Relaxed surfaces of Y4NCl5 (C2/m)

Miller indices refer to the conventional cell with roughly a = 16.7 Å, b = 3.7 Å, c = 7.6 Å, beta = 104.6°. A slab's termination, or an adsorbate's site, needn't be the most stable one. Unless it was free, the lattice is the bulk crystal's, which may come from another functional.

A (100) slab (10 Cl, 2 N and 8 Y atoms), relaxed in r2SCAN+rVV10:
20
Lattice="3.6315 0 0 0 7.5984 0 0 0 28.8175" pbc="T T F"
Cl 0 7.48 7.629
Cl 0 3.591 7.664
Y 1.816 5.538 8.128
Cl 1.816 1.754 10.39
Y 0 3.954 10.412
N 1.816 5.561 10.417
Y 0 7.149 10.392
Y 1.816 5.574 12.741
Cl 0 7.555 13.076
Cl 0 3.533 13.154
Cl 1.816 1.49 15.741
Cl 1.816 5.512 15.663
Y 0 3.471 16.076
Y 1.816 1.896 18.426
N 0 3.484 18.4
Y 1.816 5.092 18.406
Cl 0 7.291 18.427
Y 0 3.507 20.689
Cl 1.816 1.565 21.189
Cl 1.816 5.454 21.154

A (001) slab (20 Cl, 4 N and 16 Y atoms), relaxed in r2SCAN+rVV10:
40
Lattice="7.2629 0 0 1.8157 8.2647 0 0 0 30.0217" pbc="T T F"
Cl 7.262 0.899 7.81
Cl 1.815 3.963 8.698
Cl 5.448 3.967 8.698
Y 1.726 1.481 9.79
Y 5.535 1.484 9.79
Cl 3.625 6.976 10.055
Cl 7.268 6.982 10.051
Y 3.63 4.118 10.703
Y 7.264 4.158 10.718
N 3.631 1.897 11.328
N 7.262 1.886 11.344
Y 5.446 7.92 11.908
Y 1.816 7.881 11.95
Cl 1.826 5.052 12.594
Cl 5.436 5.064 12.579
Y 1.803 2.295 12.868
Y 5.459 2.299 12.867
Cl 3.646 8.066 13.931
Cl 7.248 8.069 13.928
Cl 3.632 2.829 15.003
Cl 7.262 2.827 15.018
Cl 1.801 5.855 16.091
Cl 5.462 5.852 16.093
Y 1.828 3.361 17.153
Y 5.436 3.356 17.155
Cl 1.805 0.604 17.428
Cl 5.458 0.592 17.442
Y 3.631 6.04 18.071
Y 7.264 6 18.114
N 3.632 3.77 18.677
N 7.263 3.758 18.694
Y 3.63 1.498 19.304
Y 7.265 1.537 19.319
Cl 1.822 6.944 19.967
Cl 5.442 6.939 19.971
Y 1.905 4.175 20.231
Y 5.359 4.171 20.231
Cl 1.816 1.693 21.324
Cl 5.447 1.688 21.324
Cl 3.633 4.757 22.212

A (401) slab (20 Cl, 4 N and 16 Y atoms), relaxed in r2SCAN+rVV10 with the first 25 atoms held:
40
Lattice="3.6315 0 0 1.8157 19.0151 0 0 0 31.4238" pbc="T T F"
Y 1.816 9.507 11.985
Cl 1.816 5.107 12.513
Cl 3.631 11.538 12.46
Cl 1.816 17.691 12.565
Y 1.816 0.707 13.04
Y 3.631 7.107 13.454
Cl 3.631 14.746 14.049
N 1.816 8.553 14.112
Cl 3.631 2.361 14.176
Y 3.631 9.999 14.77
Y 1.816 16.399 15.185
Cl 1.816 11.999 15.712
Cl 3.631 18.43 15.659
Cl 3.631 5.568 15.765
Y 1.816 7.599 16.239
Y 3.631 13.999 16.653
Cl 1.816 2.623 17.248
N 1.816 15.445 17.312
Cl 3.631 9.253 17.375
Y 3.631 16.891 17.97
Y 3.631 4.276 18.384
Cl 1.816 6.307 18.859
Cl 1.816 18.891 18.911
Cl 3.631 12.46 18.964
Y 1.816 14.491 19.438
Cl 3.631 0.967 7.611
Y 1.816 2.566 8.836
Cl 3.631 4.553 9.174
Y 3.631 0.222 10.276
Cl 3.631 7.907 10.782
N 1.816 1.717 10.951
Y 3.631 3.139 11.574
Y 1.816 1.874 19.856
N 3.631 3.329 20.521
Cl 3.631 16.087 20.636
Y 1.816 4.824 21.234
Cl 3.631 6.611 22.027
Cl 1.816 0.369 22.193
Y 3.631 2.331 22.585
Cl 1.816 3.871 23.85
